Relaxed crystal structures

Nd5Ga3 (I4/mcm), relaxed in r2SCAN:
{"group": "I4/mcm", "cell": {"a": 7.877, "c": 14.591}, "sites": [["Nd", "4c", 0, 0, 0], ["Nd", "16l", 0.1747, 0.6747, 0.1486], ["Ga", "4a", 0, 0, 0.25], ["Ga", "8h", 0.3839, 0.8839, 0]]}

Sr5Cd3 (I4/mcm), relaxed in r2SCANh:
{"group": "I4/mcm", "cell": {"a": 8.739, "c": 16.733}, "sites": [["Sr", "4c", 0, 0, 0], ["Sr", "16l", 0.1707, 0.6707, 0.1466], ["Cd", "4a", 0, 0, 0.25], ["Cd", "8h", 0.3815, 0.8815, 0]]}

Sr5Hg3 (I4/mcm), relaxed in r2SCAN:
{"group": "I4/mcm", "cell": {"a": 8.639, "c": 15.983}, "sites": [["Sr", "4c", 0, 0, 0], ["Sr", "16l", 0.1677, 0.6677, 0.1459], ["Hg", "4a", 0, 0, 0.25], ["Hg", "8h", 0.3721, 0.8721, 0]]}
